Relaxed structures from a DFT study of the reaction H* + H* → H2(g) (recombinative desorption) at the two atoms of one dimer (Si-H and Si-H) on H-covered Si(001)-2×1, with one As atom in the nearest like top site that isn't bonded to the site

They can include metastable forms and reference structures, such as a clean host or a free molecule. Learned potentials proposed many of the starting structures, and made any amorphous part.

A slab (AsH47Si111), relaxed in r2SCAN+rVV10 with the first 64 atoms held:
159
Lattice="15.3748 0 0 0 15.3748 0 0 0 22.5" pbc="T T F"
H 1.922 0.789 6
H 5.766 0.789 6
H 9.609 0.789 6
H 13.453 0.789 6
H 1.922 3.055 6
H 5.766 3.055 6
H 9.609 3.055 6
H 13.453 3.055 6
H 1.922 4.633 6
H 5.766 4.633 6
H 9.609 4.633 6
H 13.453 4.633 6
H 1.922 6.899 6
H 5.766 6.899 6
H 9.609 6.899 6
H 13.453 6.899 6
H 1.922 8.476 6
H 5.766 8.476 6
H 9.609 8.476 6
H 13.453 8.476 6
H 1.922 10.742 6
H 5.766 10.742 6
H 9.609 10.742 6
H 13.453 10.742 6
H 1.922 12.32 6
H 5.766 12.32 6
H 9.609 12.32 6
H 13.453 12.32 6
H 1.922 14.586 6
H 5.766 14.586 6
H 9.609 14.586 6
H 13.453 14.586 6
Si 1.922 1.922 6.968
Si 5.766 1.922 6.968
Si 9.609 1.922 6.968
Si 13.453 1.922 6.968
Si 1.922 5.766 6.968
Si 5.766 5.766 6.968
Si 9.609 5.766 6.968
Si 13.453 5.766 6.968
Si 1.922 9.609 6.968
Si 5.766 9.609 6.968
Si 9.609 9.609 6.968
Si 13.453 9.609 6.968
Si 1.922 13.453 6.968
Si 5.766 13.453 6.968
Si 9.609 13.453 6.968
Si 13.453 13.453 6.968
Si 0 1.922 8.327
Si 3.844 1.922 8.327
Si 7.687 1.922 8.327
Si 11.531 1.922 8.327
Si 0 5.766 8.327
Si 3.844 5.766 8.327
Si 7.687 5.766 8.327
Si 11.531 5.766 8.327
Si 0 9.609 8.327
Si 3.844 9.609 8.327
Si 7.687 9.609 8.327
Si 11.531 9.609 8.327
Si 0 13.453 8.327
Si 3.844 13.453 8.327
Si 7.687 13.453 8.327
Si 11.531 13.453 8.327
Si 3.879 0.002 9.688
Si 7.653 0 9.683
Si 11.566 -0.001 9.683
Si 15.341 0.001 9.686
Si 3.874 3.844 9.682
Si 7.652 3.844 9.681
Si 11.569 3.844 9.678
Si 15.342 3.844 9.685
Si 3.879 7.685 9.688
Si 7.653 7.688 9.683
Si 11.566 7.688 9.683
Si 15.341 7.687 9.686
Si 3.876 11.531 9.684
Si 7.654 11.531 9.685
Si 11.562 11.531 9.685
Si 15.34 11.531 9.685
Si 9.613 3.844 10.942
Si 1.922 0.001 10.959
Si 1.922 3.844 10.959
Si 1.922 7.686 10.959
Si 9.609 7.694 10.951
Si 1.92 11.531 10.958
Si 9.607 11.531 10.961
Si 9.609 15.368 10.951
Si 5.771 0.006 11.134
Si 13.451 0.002 11.13
Si 5.762 3.844 11.121
Si 13.452 3.844 11.126
Si 5.771 7.681 11.134
Si 13.451 7.686 11.13
Si 5.765 11.531 11.126
Si 13.45 11.531 11.128
Si 1.922 1.923 12.276
Si 9.613 1.922 12.251
Si 1.922 5.765 12.276
Si 9.613 5.766 12.25
Si 1.92 9.609 12.274
Si 9.606 9.608 12.276
Si 1.92 13.453 12.274
Si 9.606 13.454 12.276
Si 5.772 1.936 12.537
Si 13.447 1.927 12.532
Si 5.773 5.751 12.537
Si 13.446 5.76 12.532
Si 5.764 9.608 12.528
Si 13.449 9.608 12.53
Si 5.764 13.454 12.528
Si 13.449 13.454 12.53
Si 7.826 1.968 13.75
Si 7.826 5.719 13.75
Si 0.107 1.923 13.769
Si 3.736 1.925 13.772
Si 11.403 1.92 13.762
Si 0.107 5.764 13.769
Si 3.735 5.762 13.772
Si 11.403 5.767 13.762
Si 0.108 9.609 13.767
Si 3.733 9.609 13.767
Si 7.793 9.599 13.769
Si 11.416 9.607 13.771
Si 0.108 13.453 13.768
Si 3.733 13.453 13.767
Si 7.793 13.463 13.769
Si 11.417 13.455 13.771
Si 0.717 0.001 14.987
Si 3.126 0.001 14.988
Si 8.393 0.028 14.98
Si 10.801 0.003 14.987
Si 0.714 3.844 14.99
Si 3.122 3.844 14.994
Si 10.732 3.844 14.95
Si 0.717 7.687 14.987
Si 3.126 7.687 14.987
Si 8.393 7.659 14.979
Si 10.801 7.685 14.987
Si 0.717 11.531 14.987
Si 3.125 11.531 14.987
Si 8.4 11.531 14.987
Si 10.808 11.531 14.988
As 8.287 3.844 15.197
H 0.183 0 16.381
H 3.66 -0.001 16.382
H 7.854 0.033 16.372
H 11.339 0.013 16.38
H 0.175 3.844 16.382
H 3.657 3.844 16.387
H 11.24 3.844 16.354
H 0.183 7.687 16.381
H 3.659 7.69 16.382
H 7.853 7.653 16.372
H 11.34 7.674 16.379
H 0.181 11.53 16.38
H 3.66 11.531 16.38
H 7.867 11.531 16.382
H 11.342 11.531 16.382

A slab (AsH45Si111), relaxed in r2SCAN+rVV10 with the first 64 atoms held:
157
Lattice="15.3748 0 0 0 15.3748 0 0 0 22.5" pbc="T T F"
H 1.922 0.789 6
H 5.766 0.789 6
H 9.609 0.789 6
H 13.453 0.789 6
H 1.922 3.055 6
H 5.766 3.055 6
H 9.609 3.055 6
H 13.453 3.055 6
H 1.922 4.633 6
H 5.766 4.633 6
H 9.609 4.633 6
H 13.453 4.633 6
H 1.922 6.899 6
H 5.766 6.899 6
H 9.609 6.899 6
H 13.453 6.899 6
H 1.922 8.476 6
H 5.766 8.476 6
H 9.609 8.476 6
H 13.453 8.476 6
H 1.922 10.742 6
H 5.766 10.742 6
H 9.609 10.742 6
H 13.453 10.742 6
H 1.922 12.32 6
H 5.766 12.32 6
H 9.609 12.32 6
H 13.453 12.32 6
H 1.922 14.586 6
H 5.766 14.586 6
H 9.609 14.586 6
H 13.453 14.586 6
Si 1.922 1.922 6.968
Si 5.766 1.922 6.968
Si 9.609 1.922 6.968
Si 13.453 1.922 6.968
Si 1.922 5.766 6.968
Si 5.766 5.766 6.968
Si 9.609 5.766 6.968
Si 13.453 5.766 6.968
Si 1.922 9.609 6.968
Si 5.766 9.609 6.968
Si 9.609 9.609 6.968
Si 13.453 9.609 6.968
Si 1.922 13.453 6.968
Si 5.766 13.453 6.968
Si 9.609 13.453 6.968
Si 13.453 13.453 6.968
Si 0 1.922 8.327
Si 3.844 1.922 8.327
Si 7.687 1.922 8.327
Si 11.531 1.922 8.327
Si 0 5.766 8.327
Si 3.844 5.766 8.327
Si 7.687 5.766 8.327
Si 11.531 5.766 8.327
Si 0 9.609 8.327
Si 3.844 9.609 8.327
Si 7.687 9.609 8.327
Si 11.531 9.609 8.327
Si 0 13.453 8.327
Si 3.844 13.453 8.327
Si 7.687 13.453 8.327
Si 11.531 13.453 8.327
Si 3.881 0.002 9.689
Si 7.654 0 9.683
Si 11.568 -0.001 9.682
Si 15.343 0.001 9.684
Si 3.87 3.843 9.682
Si 7.644 3.841 9.674
Si 11.569 3.844 9.677
Si 15.337 3.845 9.688
Si 3.881 7.685 9.69
Si 7.662 7.688 9.688
Si 11.57 7.688 9.686
Si 15.34 7.686 9.688
Si 3.872 11.531 9.684
Si 7.648 11.534 9.678
Si 11.564 11.532 9.683
Si 15.336 11.53 9.687
Si 9.604 3.835 10.926
Si 9.602 11.543 10.943
Si 1.924 0.001 10.959
Si 1.918 3.844 10.96
Si 1.923 7.686 10.96
Si 9.618 7.696 10.964
Si 1.918 11.53 10.959
Si 9.611 15.368 10.95
Si 5.774 0.005 11.136
Si 13.454 0.002 11.127
Si 5.759 3.839 11.12
Si 13.447 3.85 11.135
Si 5.778 7.68 11.134
Si 13.453 7.685 11.139
Si 5.763 11.534 11.123
Si 13.447 11.525 11.135
Si 9.617 1.923 12.245
Si 9.641 5.751 12.248
Si 1.923 1.922 12.277
Si 1.921 5.765 12.278
Si 1.92 9.608 12.275
Si 9.636 9.629 12.271
Si 1.922 13.453 12.274
Si 9.61 13.454 12.271
Si 5.775 1.935 12.54
Si 13.45 1.926 12.529
Si 5.767 5.749 12.536
Si 5.759 9.609 12.524
Si 13.441 9.604 12.547
Si 5.768 13.452 12.532
Si 13.453 13.455 12.527
Si 13.436 5.765 12.552
Si 7.834 1.962 13.748
Si 7.822 5.659 13.75
Si 0.108 1.923 13.769
Si 3.736 1.924 13.773
Si 11.407 1.922 13.755
Si 0.107 5.766 13.773
Si 3.734 5.761 13.776
Si 11.393 5.808 13.798
Si 0.108 9.607 13.771
Si 3.732 9.609 13.77
Si 7.79 9.65 13.764
Si 11.411 9.568 13.802
Si 0.109 13.453 13.768
Si 3.734 13.453 13.768
Si 7.801 13.462 13.769
Si 11.423 13.453 13.765
Si 8.732 7.66 14.544
Si 0.718 0 14.987
Si 3.127 0 14.988
Si 8.403 0.025 14.978
Si 10.81 0.002 14.98
Si 0.714 3.844 14.992
Si 3.122 3.841 14.996
Si 10.766 3.847 14.952
Si 0.721 7.687 14.992
Si 3.13 7.687 14.99
Si 0.717 11.53 14.988
Si 3.125 11.532 14.988
Si 10.844 11.526 14.989
Si 8.439 11.55 15.003
As 8.317 3.821 15.214
Si 10.938 7.686 15.172
H 0.185 -0.001 16.381
H 7.863 0.034 16.37
H 11.349 0.014 16.372
H 0.178 3.84 16.386
H 3.659 3.842 16.389
H 11.258 3.822 16.361
H 0.192 7.687 16.388
H 3.669 7.689 16.383
H 0.184 11.532 16.383
H 3.662 11.532 16.381
H 7.888 11.531 16.389
H 11.364 11.549 16.388
H 3.661 15.373 16.382

A slab (AsH45Si111), relaxed in r2SCAN+rVV10 with the first 64 atoms held:
157
Lattice="15.3748 0 0 0 15.3748 0 0 0 22.5" pbc="T T F"
H 1.922 0.789 6
H 5.766 0.789 6
H 9.609 0.789 6
H 13.453 0.789 6
H 1.922 3.055 6
H 5.766 3.055 6
H 9.609 3.055 6
H 13.453 3.055 6
H 1.922 4.633 6
H 5.766 4.633 6
H 9.609 4.633 6
H 13.453 4.633 6
H 1.922 6.899 6
H 5.766 6.899 6
H 9.609 6.899 6
H 13.453 6.899 6
H 1.922 8.476 6
H 5.766 8.476 6
H 9.609 8.476 6
H 13.453 8.476 6
H 1.922 10.742 6
H 5.766 10.742 6
H 9.609 10.742 6
H 13.453 10.742 6
H 1.922 12.32 6
H 5.766 12.32 6
H 9.609 12.32 6
H 13.453 12.32 6
H 1.922 14.586 6
H 5.766 14.586 6
H 9.609 14.586 6
H 13.453 14.586 6
Si 1.922 1.922 6.968
Si 5.766 1.922 6.968
Si 9.609 1.922 6.968
Si 13.453 1.922 6.968
Si 1.922 5.766 6.968
Si 5.766 5.766 6.968
Si 9.609 5.766 6.968
Si 13.453 5.766 6.968
Si 1.922 9.609 6.968
Si 5.766 9.609 6.968
Si 9.609 9.609 6.968
Si 13.453 9.609 6.968
Si 1.922 13.453 6.968
Si 5.766 13.453 6.968
Si 9.609 13.453 6.968
Si 13.453 13.453 6.968
Si 0 1.922 8.327
Si 3.844 1.922 8.327
Si 7.687 1.922 8.327
Si 11.531 1.922 8.327
Si 0 5.766 8.327
Si 3.844 5.766 8.327
Si 7.687 5.766 8.327
Si 11.531 5.766 8.327
Si 0 9.609 8.327
Si 3.844 9.609 8.327
Si 7.687 9.609 8.327
Si 11.531 9.609 8.327
Si 0 13.453 8.327
Si 3.844 13.453 8.327
Si 7.687 13.453 8.327
Si 11.531 13.453 8.327
Si 3.877 0.002 9.686
Si 7.652 0 9.683
Si 11.564 -0.001 9.683
Si 15.339 0.001 9.688
Si 3.878 3.845 9.685
Si 7.651 3.843 9.679
Si 11.576 3.841 9.671
Si 15.346 3.843 9.685
Si 3.88 7.686 9.689
Si 7.649 7.688 9.687
Si 11.556 7.688 9.687
Si 15.341 7.687 9.687
Si 3.88 11.53 9.687
Si 7.653 11.531 9.682
Si 11.569 11.533 9.679
Si 15.344 11.531 9.685
Si 9.62 3.83 10.924
Si 9.614 11.542 10.944
Si 1.921 0.001 10.96
Si 1.924 3.844 10.96
Si 1.922 7.687 10.96
Si 9.6 7.692 10.966
Si 1.923 11.531 10.959
Si 9.607 15.366 10.952
Si 5.767 0.006 11.131
Si 13.447 0.002 11.133
Si 5.765 3.85 11.129
Si 13.454 3.84 11.123
Si 5.767 7.682 11.142
Si 13.444 7.686 11.128
Si 5.768 11.526 11.133
Si 13.452 11.535 11.126
Si 9.609 1.921 12.247
Si 9.586 5.743 12.247
Si 1.921 1.923 12.277
Si 1.924 5.765 12.278
Si 1.921 9.609 12.275
Si 9.574 9.626 12.273
Si 1.919 13.453 12.274
Si 9.602 13.452 12.273
Si 5.77 1.935 12.534
Si 13.443 1.928 12.537
Si 13.454 5.76 12.527
Si 5.772 9.605 12.544
Si 13.455 9.61 12.526
Si 5.761 13.455 12.525
Si 13.446 13.453 12.535
Si 5.78 5.757 12.553
Si 7.821 1.969 13.745
Si 0.106 1.923 13.77
Si 3.734 1.926 13.772
Si 11.394 1.919 13.763
Si 11.41 5.713 13.757
Si 0.109 5.763 13.772
Si 3.736 5.765 13.775
Si 7.833 5.762 13.781
Si 0.109 9.61 13.771
Si 3.732 9.607 13.77
Si 7.796 9.562 13.803
Si 11.423 9.661 13.768
Si 0.106 13.454 13.769
Si 3.731 13.453 13.767
Si 7.787 13.462 13.764
Si 11.409 13.456 13.772
Si 10.457 7.687 14.532
Si 0.717 0.001 14.988
Si 3.126 0.001 14.988
Si 8.384 0.028 14.972
Si 10.791 0.002 14.986
Si 0.715 3.842 14.993
Si 3.123 3.845 14.995
Si 10.691 3.823 14.968
Si 0.714 7.687 14.99
Si 3.123 7.687 14.992
Si 0.717 11.533 14.989
Si 3.125 11.531 14.988
Si 8.362 11.528 14.99
Si 10.768 11.553 15.005
As 8.257 3.843 15.197
Si 8.254 7.657 15.16
H 0.181 0 16.382
H 3.659 -0.001 16.382
H 7.844 0.033 16.364
H 11.33 0.012 16.378
H 0.174 3.843 16.384
H 3.655 3.842 16.389
H 11.218 3.845 16.362
H 0.173 7.687 16.381
H 3.652 7.69 16.388
H 0.179 11.531 16.382
H 3.659 11.534 16.382
H 11.321 11.533 16.391
H 7.844 11.551 16.39
